Relaxed structures from a DFT study of P substituting for Ru at the Σ5 (210)[001] symmetric tilt grain boundary in CsCl-type RuAl

They can include metastable forms and reference structures, such as a clean host or a free molecule. Learned potentials proposed many of the starting structures, and made any amorphous part.

A periodic cell (Al102PRu101), relaxed in r2SCAN with the first 36 atoms held:
204
Lattice="8.9491 0 0 0 13.3405 0 0 0 23.1187" pbc="T T T"
Al 1.492 8.792 0.239
Al 4.475 8.792 0.239
Al 7.458 8.792 0.239
Ru 0 10.866 0.193
Ru 2.983 10.866 0.193
Ru 5.966 10.866 0.193
Al 1.492 2.019 0.323
Al 4.475 2.019 0.323
Al 7.458 2.019 0.323
Ru 0 4.009 0.529
Ru 2.983 4.009 0.529
Ru 5.966 4.009 0.529
Al 1.492 5.805 1.626
Al 4.475 5.805 1.626
Al 7.458 5.805 1.626
Al 1.492 12.457 1.63
Al 4.475 12.457 1.63
Al 7.458 12.457 1.63
Ru 0 7.885 1.984
Ru 2.983 7.885 1.984
Ru 5.966 7.885 1.984
Al 1.492 3.628 21.249
Al 4.475 3.628 21.249
Al 7.458 3.628 21.249
Ru 0 8.159 21.508
Ru 2.983 8.159 21.508
Ru 5.966 8.159 21.508
Ru 0 1.497 21.608
Ru 2.983 1.497 21.608
Ru 5.966 1.497 21.608
Al 1.492 12.789 22.153
Al 4.475 12.789 22.153
Al 7.458 12.789 22.153
Ru 1.492 6.187 22.344
Ru 4.475 6.187 22.344
Ru 7.458 6.187 22.344
Ru 0.001 1.173 2.058
Ru 2.983 1.172 2.058
Ru 5.966 1.172 2.057
Al 1.492 3.22 2.72
Al 4.475 3.221 2.72
Al 7.457 3.221 2.72
Al 1.491 9.856 2.744
Al 4.474 9.853 2.75
Al 7.459 9.853 2.749
Ru 0.001 5.17 3.471
Ru 2.983 5.17 3.471
Ru 5.966 5.173 3.474
Ru 0.001 11.799 3.451
Ru 2.983 11.799 3.451
Ru 5.966 11.799 3.451
Al 1.492 0.498 4.098
Al 4.474 0.498 4.096
Al 7.459 0.497 4.096
Al 1.492 7.2 4.064
Al 4.479 7.198 4.074
Al 7.454 7.198 4.074
Ru 0 2.498 4.72
Ru 2.984 2.498 4.72
Ru 5.967 2.495 4.719
Ru 0.006 9.161 4.732
Ru 2.978 9.161 4.732
Ru 5.967 9.159 4.733
Al 1.492 4.465 5.467
Al 4.47 4.47 5.462
Al 7.463 4.47 5.463
Al 1.492 11.128 5.483
Al 4.478 11.127 5.479
Al 7.455 11.128 5.479
Ru 0.003 6.512 6.072
Ru 2.98 6.512 6.072
Ru 5.966 6.502 6.101
Ru 2.986 13.149 6.076
Ru 5.966 13.144 6.077
Ru 8.947 13.149 6.076
Al 1.492 1.828 6.716
Al 4.473 1.822 6.719
Al 7.459 1.822 6.72
Al 4.466 8.494 6.723
Al 7.467 8.494 6.724
Al 1.492 8.495 6.76
Ru -0.001 3.805 7.461
Ru 2.984 3.805 7.461
Ru 5.965 3.807 7.451
Ru 2.997 10.446 7.469
Ru 5.966 10.423 7.487
Ru 8.936 10.446 7.469
Al 1.491 5.82 7.979
Al 4.435 5.834 8.012
Al 7.498 5.834 8.012
Al 1.492 12.469 8.027
Al 4.491 12.479 8.052
Al 7.442 12.479 8.052
Ru 0.013 1.134 8.734
Ru 2.971 1.134 8.734
Ru 5.966 1.163 8.739
Ru 3.014 7.806 8.882
Ru 5.966 7.786 8.861
Ru 8.918 7.806 8.883
Al 1.492 9.81 9.433
Al 4.393 3.031 9.472
Al 7.54 3.031 9.471
Al 1.491 3.074 9.482
Al 4.484 9.772 9.525
Al 7.447 9.772 9.525
Ru 5.967 4.982 9.893
Ru 0.056 5.22 10.053
Ru 2.928 5.218 10.052
Ru 0.015 11.817 10.061
Ru 2.969 11.817 10.062
Ru 5.966 11.821 10.104
P 1.492 7.242 10.499
Al 1.492 0.496 10.617
Al 4.473 0.492 10.599
Al 7.459 0.491 10.599
Ru 4.69 6.966 10.869
Ru 7.242 6.966 10.869
Ru 0.025 8.974 11.593
Ru 2.957 8.971 11.593
Ru 0.001 2.392 11.736
Ru 2.981 2.391 11.736
Ru 5.966 2.404 11.735
Ru 5.965 9.216 11.745
Al 4.472 4.447 11.802
Al 7.46 4.447 11.803
Al 1.492 4.435 11.881
Al 1.492 11.094 11.869
Al 4.404 11.159 11.873
Al 7.527 11.159 11.873
Al 1.491 7.43 13.103
Al 4.468 0.835 13.189
Al 7.464 0.835 13.188
Al 1.49 0.856 13.205
Al 4.474 7.567 13.182
Al 7.459 7.567 13.182
Ru 5.966 5.486 13.476
Ru 5.966 12.101 13.535
Ru 3.008 5.411 13.562
Ru 8.924 5.411 13.562
Ru 0.02 12.122 13.587
Ru 2.963 12.124 13.587
Al 4.498 3.447 14.314
Al 7.434 3.447 14.313
Al 4.485 10.133 14.345
Al 7.447 10.133 14.345
Al 1.492 3.451 14.351
Al 1.492 10.121 14.361
Ru 2.988 1.514 15.033
Ru 5.966 1.499 15.013
Ru 8.943 1.514 15.033
Ru 0.016 8.16 14.978
Ru 2.967 8.16 14.977
Ru 5.966 8.174 15.012
Al 1.492 6.115 15.609
Al 4.482 6.13 15.609
Al 7.451 6.13 15.609
Al 4.481 12.811 15.637
Al 7.451 12.811 15.637
Al 1.491 12.823 15.659
Ru 2.99 4.156 16.29
Ru 5.966 4.161 16.276
Ru 8.942 4.155 16.29
Ru 2.987 10.844 16.285
Ru 5.966 10.842 16.292
Ru 8.946 10.844 16.286
Al 1.492 8.868 17.002
Al 4.464 8.866 17.003
Al 7.468 8.866 17.003
Al 1.492 2.218 17.086
Al 4.482 2.217 17.081
Al 7.45 2.217 17.081
Ru 2.986 0.197 17.636
Ru 5.966 0.193 17.634
Ru 8.945 0.197 17.636
Ru 0.001 6.829 17.601
Ru 2.982 6.829 17.601
Ru 5.966 6.831 17.602
Al 1.492 4.841 18.26
Al 4.476 4.843 18.262
Al 7.457 4.843 18.261
Al 1.492 11.518 18.271
Al 4.474 11.517 18.275
Al 7.458 11.517 18.275
Ru 0.002 9.535 18.997
Ru 2.982 9.535 18.997
Ru 5.967 9.534 18.997
Ru 0 2.937 19.112
Ru 2.985 2.937 19.112
Ru 5.967 2.938 19.11
Al 1.492 7.511 19.519
Al 4.474 7.513 19.52
Al 7.459 7.513 19.52
Al 1.492 0.854 19.593
Al 4.476 0.855 19.595
Al 7.457 0.855 19.595
Ru 0.001 12.171 20.29
Ru 2.983 12.171 20.29
Ru 5.967 12.171 20.291
Ru 0 5.553 20.36
Ru 2.984 5.553 20.36
Ru 5.966 5.552 20.362
Al 1.492 10.255 21.021
Al 4.475 10.254 21.019
Al 7.458 10.254 21.019

A periodic cell (Al102PRu101), relaxed in r2SCAN with the first 36 atoms held:
204
Lattice="8.9491 0 0 0 13.3405 0 0 0 23.1187" pbc="T T T"
Al 1.492 8.792 0.239
Al 4.475 8.792 0.239
Al 7.458 8.792 0.239
Ru 0 10.866 0.193
Ru 2.983 10.866 0.193
Ru 5.966 10.866 0.193
Al 1.492 2.019 0.323
Al 4.475 2.019 0.323
Al 7.458 2.019 0.323
Ru 0 4.009 0.529
Ru 2.983 4.009 0.529
Ru 5.966 4.009 0.529
Al 1.492 5.805 1.626
Al 4.475 5.805 1.626
Al 7.458 5.805 1.626
Al 1.492 12.457 1.63
Al 4.475 12.457 1.63
Al 7.458 12.457 1.63
Ru 0 7.885 1.984
Ru 2.983 7.885 1.984
Ru 5.966 7.885 1.984
Al 1.492 3.628 21.249
Al 4.475 3.628 21.249
Al 7.458 3.628 21.249
Ru 0 8.159 21.508
Ru 2.983 8.159 21.508
Ru 5.966 8.159 21.508
Ru 0 1.497 21.608
Ru 2.983 1.497 21.608
Ru 5.966 1.497 21.608
Al 1.492 12.789 22.153
Al 4.475 12.789 22.153
Al 7.458 12.789 22.153
Ru 1.492 6.187 22.344
Ru 4.475 6.187 22.344
Ru 7.458 6.187 22.344
Ru -0.001 1.182 2.069
Ru 2.982 1.172 2.058
Ru 5.965 1.171 2.056
Al 1.486 3.221 2.727
Al 4.47 3.218 2.725
Al 7.458 3.22 2.725
Al 1.489 9.868 2.732
Al 4.467 9.87 2.735
Al 7.453 9.864 2.741
Ru 2.976 5.17 3.472
Ru 5.962 5.169 3.465
Ru 8.948 5.17 3.47
Ru 2.98 11.806 3.463
Ru 5.963 11.807 3.465
Ru 8.946 11.807 3.462
Al 4.442 7.232 4.01
Al 7.466 7.218 4.046
Al 1.484 0.505 4.105
Al 4.469 0.503 4.102
Al 7.461 0.505 4.104
Al 1.484 7.213 4.051
Ru 2.968 2.497 4.726
Ru 5.97 2.493 4.718
Ru 0.002 9.185 4.721
Ru 2.967 9.182 4.731
Ru 5.947 9.183 4.72
Ru 8.946 2.512 4.756
Al 4.458 4.44 5.453
Al 1.482 4.465 5.489
Al 7.457 4.469 5.452
Al 1.484 11.13 5.519
Al 4.463 11.128 5.52
Al 7.453 11.126 5.514
Ru 0.011 6.519 6.047
Ru 2.985 6.516 6.037
Ru 5.887 6.539 5.96
Ru 5.969 13.147 6.083
Ru 2.973 13.15 6.086
Ru 8.948 13.154 6.092
Al 4.469 1.821 6.708
Al 7.47 1.841 6.737
Al 1.48 1.855 6.741
Al 1.5 8.498 6.739
Al 4.415 8.514 6.737
Al 7.441 8.505 6.662
Ru 5.965 3.79 7.443
Ru 2.987 3.812 7.481
Ru 2.963 10.422 7.545
Ru 5.955 10.4 7.534
Ru 8.937 10.393 7.527
Ru 8.919 3.949 7.626
Al 7.293 5.914 7.749
Al 4.468 5.836 7.963
Al 1.583 5.875 7.967
Al 1.48 12.48 8.045
Al 4.473 12.472 8.033
Al 7.465 12.474 8.044
Ru 2.997 1.147 8.732
Ru 5.964 1.139 8.732
Ru 0.012 1.179 8.757
Ru 5.937 7.787 8.761
Ru 8.875 7.757 8.778
Ru 2.945 7.754 8.96
Al 1.538 3.048 9.489
Al 7.451 2.991 9.518
Al 4.5 3.061 9.476
Al 4.463 9.704 9.64
Al 7.453 9.729 9.635
P 8.624 5.463 9.654
Al 1.45 9.681 9.662
Ru 6.101 5.156 9.921
Ru 3.092 5.15 10.004
Ru 2.987 11.816 10.047
Ru 0.005 11.825 10.059
Ru 5.96 11.816 10.052
Al 1.519 0.511 10.605
Al 4.477 0.52 10.605
Al 7.457 0.496 10.605
Ru 1.192 6.787 10.829
Ru 4.645 7.126 10.827
Ru 7.32 7.264 10.821
Ru 3.013 2.463 11.75
Ru 6.014 2.458 11.744
Ru 0.027 2.352 11.791
Al 1.437 4.463 11.758
Al 4.56 4.519 11.801
Al 7.567 4.514 11.815
Ru 2.978 9.213 11.922
Al 1.514 11.267 11.875
Al 4.468 11.253 11.879
Al 7.453 11.29 11.88
Ru 8.94 9.289 12.034
Ru 5.987 9.277 12.117
Al 1.533 0.836 13.205
Al 7.45 0.837 13.211
Al 4.495 0.856 13.194
Al 1.5 7.515 13.155
Al 4.482 7.511 13.208
Al 7.516 7.497 13.228
Ru 2.994 5.424 13.487
Ru 6.01 5.451 13.525
Ru 0.053 5.426 13.572
Ru 0.016 12.146 13.59
Ru 2.998 12.123 13.611
Ru 5.963 12.127 13.608
Al 1.52 3.437 14.29
Al 7.477 3.448 14.306
Al 4.491 3.466 14.29
Al 1.493 10.098 14.275
Al 4.492 10.088 14.29
Al 7.478 10.096 14.279
Ru 0.016 1.511 15.029
Ru 3.007 1.511 15.029
Ru 5.975 1.518 15.034
Ru 0.033 8.152 15.034
Ru 2.987 8.153 15.011
Ru 5.983 8.15 15.033
Al 1.524 6.113 15.621
Al 4.482 6.112 15.602
Al 7.477 6.112 15.626
Al 1.501 12.819 15.658
Al 4.488 12.817 15.661
Al 7.47 12.818 15.653
Ru 0.019 4.144 16.283
Ru 2.999 4.146 16.274
Ru 5.979 4.152 16.277
Ru 0.009 10.83 16.267
Ru 2.993 10.828 16.264
Ru 5.98 10.828 16.272
Al 1.507 8.866 17.018
Al 4.482 8.863 17.009
Al 7.471 8.861 17.013
Al 1.504 2.21 17.084
Al 4.486 2.213 17.089
Al 7.471 2.214 17.085
Ru 0.008 0.187 17.642
Ru 2.991 0.189 17.64
Ru 5.977 0.19 17.639
Ru 0.013 6.819 17.612
Ru 2.997 6.82 17.609
Ru 5.974 6.816 17.608
Al 1.503 4.831 18.26
Al 4.482 4.83 18.259
Al 7.469 4.831 18.259
Al 1.5 11.507 18.261
Al 4.481 11.507 18.26
Al 7.465 11.507 18.263
Ru 0.007 9.533 19
Ru 2.992 9.533 19.001
Ru 5.973 9.532 19
Ru 0.008 2.93 19.115
Ru 2.99 2.931 19.112
Ru 5.975 2.932 19.113
Al 1.498 7.508 19.526
Al 4.481 7.508 19.526
Al 7.463 7.507 19.524
Al 1.497 0.849 19.598
Al 4.48 0.85 19.597
Al 7.463 0.849 19.599
Ru 0.004 12.166 20.288
Ru 2.987 12.167 20.287
Ru 5.97 12.166 20.287
Ru 0.003 5.548 20.363
Ru 2.986 5.548 20.363
Ru 5.969 5.548 20.363
Al 1.495 10.253 21.021
Al 4.478 10.254 21.023
Al 7.461 10.253 21.022

A periodic cell (Al102PRu101), relaxed in r2SCAN with the first 36 atoms held:
204
Lattice="8.9491 0 0 0 13.3405 0 0 0 23.1187" pbc="T T T"
Al 1.492 8.792 0.239
Al 4.475 8.792 0.239
Al 7.458 8.792 0.239
Ru 0 10.866 0.193
Ru 2.983 10.866 0.193
Ru 5.966 10.866 0.193
Al 1.492 2.019 0.323
Al 4.475 2.019 0.323
Al 7.458 2.019 0.323
Ru 0 4.009 0.529
Ru 2.983 4.009 0.529
Ru 5.966 4.009 0.529
Al 1.492 5.805 1.626
Al 4.475 5.805 1.626
Al 7.458 5.805 1.626
Al 1.492 12.457 1.63
Al 4.475 12.457 1.63
Al 7.458 12.457 1.63
Ru 0 7.885 1.984
Ru 2.983 7.885 1.984
Ru 5.966 7.885 1.984
Al 1.492 3.628 21.249
Al 4.475 3.628 21.249
Al 7.458 3.628 21.249
Ru 0 8.159 21.508
Ru 2.983 8.159 21.508
Ru 5.966 8.159 21.508
Ru 0 1.497 21.608
Ru 2.983 1.497 21.608
Ru 5.966 1.497 21.608
Al 1.492 12.789 22.153
Al 4.475 12.789 22.153
Al 7.458 12.789 22.153
Ru 1.492 6.187 22.344
Ru 4.475 6.187 22.344
Ru 7.458 6.187 22.344
Ru 0.001 1.173 2.057
Ru 2.983 1.174 2.059
Ru 5.967 1.173 2.058
Al 1.486 3.228 2.722
Al 4.476 3.222 2.72
Al 7.467 3.227 2.721
Al 1.487 9.87 2.723
Al 4.464 9.888 2.683
Al 7.472 9.873 2.718
Ru 0.003 5.193 3.486
Ru 2.982 5.173 3.469
Ru 5.969 5.17 3.467
Ru 0.002 11.805 3.461
Ru 2.981 11.809 3.461
Ru 5.968 11.808 3.459
Al 1.489 0.497 4.104
Al 4.476 0.5 4.106
Al 7.464 0.498 4.102
Al 1.498 7.199 4.081
Al 4.47 7.197 4.059
Al 7.46 7.205 4.061
Ru 0.005 2.497 4.719
Ru 2.978 2.499 4.716
Ru 5.973 2.496 4.714
Ru 0.01 9.168 4.726
Ru 2.996 9.188 4.684
Ru 5.941 9.196 4.653
Al 4.471 4.46 5.446
Al 1.488 4.484 5.467
Al 7.474 4.466 5.46
Al 1.492 11.113 5.521
Al 4.473 11.135 5.514
Al 7.459 11.12 5.509
Ru 2.996 6.516 6.088
Ru 5.972 6.502 6.055
Ru 0.002 13.114 6.098
Ru 2.978 13.137 6.089
Ru 5.977 13.139 6.088
Ru 8.942 6.561 6.16
Al 7.354 8.54 6.543
Al 1.577 8.523 6.639
Al 4.495 8.517 6.647
Al 1.492 1.824 6.708
Al 4.47 1.81 6.697
Al 7.474 1.822 6.708
Ru 5.954 3.774 7.433
Ru 0.018 3.814 7.463
Ru 2.994 3.805 7.45
Ru 2.994 10.405 7.548
Ru 5.971 10.415 7.541
Ru 8.925 10.256 7.613
Al 7.419 5.729 7.972
Al 1.536 5.824 8.012
Al 4.504 5.791 7.989
Al 4.48 12.498 8.046
Al 1.484 12.467 8.053
Al 7.466 12.477 8.058
P 8.718 7.983 8.614
Ru 0.01 1.175 8.734
Ru 2.986 1.183 8.732
Ru 5.968 1.182 8.731
Ru 6.039 7.798 8.736
Ru 3.154 7.834 8.759
Al 1.524 3.108 9.481
Al 4.467 3.129 9.476
Al 7.453 3.088 9.464
Al 1.558 9.789 9.645
Al 4.521 9.776 9.684
Al 7.375 9.819 9.75
Ru 0.005 5.158 9.995
Ru 5.998 5.199 9.982
Ru 2.978 5.268 10.001
Ru 0.002 11.84 10.065
Ru 2.994 11.874 10.066
Ru 5.959 11.891 10.084
Ru 1.231 7.368 10.421
Al 1.495 0.566 10.6
Al 4.471 0.593 10.601
Al 7.469 0.574 10.597
Ru 7.584 7.258 10.69
Ru 4.611 7.217 10.762
Ru 0.002 2.464 11.778
Ru 2.985 2.485 11.78
Ru 5.965 2.485 11.784
Al 7.462 4.544 11.825
Al 1.495 4.557 11.824
Al 4.475 4.57 11.81
Al 1.496 11.321 11.887
Al 4.465 11.328 11.904
Al 7.463 11.355 11.911
Ru 2.981 9.307 12.02
Ru 8.942 9.311 12.042
Ru 5.969 9.355 12.106
Al 1.496 7.468 13.03
Al 7.428 7.501 13.137
Al 1.493 0.864 13.196
Al 4.472 0.859 13.198
Al 7.456 0.859 13.196
Al 4.472 7.515 13.166
Ru 2.986 5.429 13.568
Ru 5.96 5.434 13.565
Ru 8.941 5.433 13.556
Ru 0.008 12.153 13.633
Ru 2.977 12.151 13.629
Ru 5.96 12.156 13.634
Al 4.475 3.448 14.288
Al 7.451 3.45 14.297
Al 1.493 3.45 14.293
Al 1.489 10.086 14.257
Al 4.47 10.093 14.274
Al 7.458 10.099 14.282
Ru 2.983 1.523 15.03
Ru 5.964 1.522 15.03
Ru 8.947 1.524 15.028
Ru 0.009 8.141 14.964
Ru 2.96 8.143 14.973
Ru 5.967 8.15 15.007
Al 1.488 6.132 15.611
Al 4.47 6.135 15.625
Al 7.458 6.134 15.62
Al 1.491 12.834 15.67
Al 4.472 12.829 15.669
Al 7.457 12.829 15.667
Ru 0 4.158 16.28
Ru 2.982 4.155 16.281
Ru 5.964 4.158 16.28
Ru 0.002 10.828 16.261
Ru 2.979 10.828 16.26
Ru 5.964 10.828 16.269
Al 1.488 8.854 16.981
Al 4.463 8.855 16.983
Al 7.468 8.855 16.984
Al 1.49 2.217 17.084
Al 4.475 2.219 17.085
Al 7.456 2.219 17.084
Ru 2.982 0.194 17.644
Ru 5.965 0.194 17.644
Ru 8.947 0.194 17.642
Ru 0 6.822 17.607
Ru 2.981 6.823 17.61
Ru 5.965 6.824 17.612
Al 1.491 4.835 18.259
Al 4.473 4.835 18.259
Al 7.457 4.835 18.259
Al 1.491 11.509 18.258
Al 4.472 11.507 18.258
Al 7.458 11.508 18.257
Ru 0.001 9.532 18.986
Ru 2.981 9.532 18.986
Ru 5.966 9.532 18.985
Ru -0.001 2.935 19.11
Ru 2.982 2.935 19.112
Ru 5.965 2.936 19.113
Al 1.49 7.513 19.524
Al 4.474 7.515 19.524
Al 7.458 7.514 19.524
Al 1.49 0.852 19.6
Al 4.474 0.853 19.6
Al 7.458 0.853 19.6
Ru 0 12.166 20.285
Ru 2.983 12.166 20.286
Ru 5.966 12.166 20.285
Ru 5.966 5.55 20.363
Ru 0 5.551 20.361
Ru 2.983 5.55 20.362
Al 4.475 10.249 21.01
Al 7.457 10.25 21.011
Al 1.491 10.25 21.012

A periodic cell (Al102PRu101), relaxed in r2SCAN with the first 36 atoms held:
204
Lattice="8.9491 0 0 0 13.3405 0 0 0 23.1187" pbc="T T T"
Al 1.492 8.792 0.239
Al 4.475 8.792 0.239
Al 7.458 8.792 0.239
Ru 0 10.866 0.193
Ru 2.983 10.866 0.193
Ru 5.966 10.866 0.193
Al 1.492 2.019 0.323
Al 4.475 2.019 0.323
Al 7.458 2.019 0.323
Ru 0 4.009 0.529
Ru 2.983 4.009 0.529
Ru 5.966 4.009 0.529
Al 1.492 5.805 1.626
Al 4.475 5.805 1.626
Al 7.458 5.805 1.626
Al 1.492 12.457 1.63
Al 4.475 12.457 1.63
Al 7.458 12.457 1.63
Ru 0 7.885 1.984
Ru 2.983 7.885 1.984
Ru 5.966 7.885 1.984
Al 1.492 3.628 21.249
Al 4.475 3.628 21.249
Al 7.458 3.628 21.249
Ru 0 8.159 21.508
Ru 2.983 8.159 21.508
Ru 5.966 8.159 21.508
Ru 0 1.497 21.608
Ru 2.983 1.497 21.608
Ru 5.966 1.497 21.608
Al 1.492 12.789 22.153
Al 4.475 12.789 22.153
Al 7.458 12.789 22.153
Ru 1.492 6.187 22.344
Ru 4.475 6.187 22.344
Ru 7.458 6.187 22.344
Ru 0 1.165 2.049
Ru 2.983 1.165 2.049
Ru 5.966 1.165 2.049
Al 1.49 3.218 2.712
Al 4.473 3.217 2.712
Al 7.457 3.218 2.711
Al 1.488 9.852 2.748
Al 4.473 9.851 2.75
Al 7.459 9.851 2.748
Ru 2.982 5.164 3.465
Ru 5.965 5.164 3.465
Ru 8.948 5.166 3.467
Ru -0.001 11.79 3.458
Ru 2.982 11.79 3.457
Ru 5.966 11.79 3.457
Al 1.489 0.489 4.088
Al 4.472 0.489 4.088
Al 7.456 0.489 4.088
Al 1.488 7.195 4.063
Al 4.473 7.195 4.064
Al 7.457 7.195 4.063
Ru 2.98 2.486 4.701
Ru 5.964 2.485 4.701
Ru 8.947 2.486 4.702
Ru 2.977 9.155 4.732
Ru 5.968 9.156 4.732
Ru 8.947 9.157 4.736
Al 1.486 4.456 5.449
Al 4.472 4.455 5.448
Al 7.457 4.456 5.449
Al 1.491 11.101 5.511
Al 4.471 11.101 5.503
Al 7.454 11.101 5.511
Ru 2.974 6.496 6.061
Ru 5.968 6.496 6.06
Ru 8.945 6.502 6.069
Ru 2.982 13.126 6.066
Ru 5.961 13.126 6.065
Ru 8.947 13.125 6.063
Al 1.485 1.807 6.692
Al 4.471 1.81 6.692
Al 7.457 1.807 6.692
Al 1.477 8.481 6.739
Al 4.472 8.474 6.709
Al 7.463 8.482 6.739
Ru 2.974 3.782 7.431
Ru 5.966 3.781 7.43
Ru 8.945 3.788 7.433
Ru 2.99 10.388 7.53
Ru 5.95 10.39 7.529
Ru 8.945 10.406 7.526
Al 1.475 5.818 7.987
Al 4.471 5.796 7.96
Al 7.464 5.818 7.987
Al 1.496 12.465 8.022
Al 4.469 12.467 8.028
Al 7.444 12.466 8.018
Ru 2.977 1.145 8.71
Ru 5.962 1.144 8.71
Ru 8.944 1.138 8.706
Ru 2.995 7.751 8.826
Ru 5.949 7.75 8.83
Ru 8.941 7.787 8.908
Al 4.471 3.042 9.448
Al 1.468 3.054 9.446
Al 7.47 3.054 9.446
Al 1.524 9.722 9.601
Al 7.414 9.722 9.593
Al 4.468 9.691 9.664
Ru 2.991 5.115 9.935
Ru 5.948 5.118 9.937
Ru 8.94 5.171 9.966
Ru 2.982 11.825 10.048
Ru 5.959 11.824 10.044
Ru 8.938 11.828 10.02
Al 1.488 0.516 10.579
Al 4.469 0.521 10.586
Al 7.449 0.516 10.58
Ru 1.603 7.087 10.829
Ru 4.471 7.088 10.81
Ru 7.33 7.098 10.853
Ru 2.977 2.439 11.724
Ru 5.96 2.44 11.723
Ru 8.94 2.389 11.693
Ru 8.931 9.174 11.691
Al 1.476 4.486 11.783
Al 4.467 4.511 11.805
Al 7.453 4.491 11.785
Al 1.446 11.286 11.849
Al 4.476 11.284 11.866
Al 7.475 11.269 11.859
Ru 2.942 9.332 12.104
Ru 5.976 9.306 12.123
Al 1.478 0.873 13.177
Al 4.476 0.89 13.178
Al 7.45 0.871 13.178
Al 1.375 7.566 13.205
Al 4.42 7.554 13.2
Al 7.544 7.582 13.266
Ru 8.935 5.423 13.509
Ru 2.942 5.482 13.521
Ru 5.975 5.497 13.519
Ru 8.938 12.135 13.611
Ru 2.979 12.19 13.556
Ru 5.963 12.171 13.575
Al 1.582 10.221 14.237
Al 1.501 3.457 14.299
Al 4.472 3.491 14.298
Al 7.426 3.466 14.297
Al 4.45 10.131 14.271
Al 7.373 10.156 14.267
Ru 2.979 1.53 15.012
Ru 5.961 1.53 15.015
Ru 8.941 1.53 15.009
Ru 2.841 8.181 15.049
Ru 5.923 8.171 15.032
P 0.204 8.341 15.438
Al 1.53 6.024 15.597
Al 4.452 6.114 15.601
Al 7.415 6.085 15.593
Al 1.483 12.83 15.645
Al 4.475 12.847 15.636
Al 7.46 12.823 15.648
Ru 0.018 10.681 16.214
Ru 2.993 4.141 16.291
Ru 5.952 4.156 16.285
Ru 8.937 4.176 16.255
Ru 5.961 10.842 16.26
Ru 2.992 10.866 16.269
Al 4.462 8.892 17.04
Al 1.476 2.215 17.072
Al 4.477 2.208 17.084
Al 7.462 2.216 17.073
Al 7.322 8.931 17.124
Al 1.671 8.971 17.226
Ru 0.016 6.957 17.455
Ru 2.976 0.205 17.633
Ru 5.972 0.199 17.632
Ru 8.948 0.165 17.624
Ru 2.978 6.829 17.605
Ru 5.971 6.838 17.582
Al 1.471 4.858 18.246
Al 7.472 4.862 18.245
Al 4.477 4.843 18.267
Al 1.496 11.523 18.27
Al 4.481 11.546 18.262
Al 7.456 11.514 18.258
Ru 8.943 9.549 19.007
Ru 2.975 2.948 19.107
Ru 5.973 2.947 19.106
Ru 8.947 2.946 19.095
Ru 3.044 9.568 19.091
Ru 5.936 9.558 19.057
Al 1.485 7.513 19.527
Al 4.483 7.486 19.528
Al 7.465 7.514 19.513
Al 1.488 0.863 19.591
Al 4.474 0.866 19.591
Al 7.461 0.863 19.59
Ru 8.948 5.57 20.336
Ru 0 12.18 20.286
Ru 2.984 12.18 20.29
Ru 5.971 12.181 20.287
Ru 2.978 5.548 20.363
Ru 5.974 5.55 20.361
Al 1.478 10.265 21.039
Al 7.468 10.263 21.035
Al 4.488 10.285 21.093
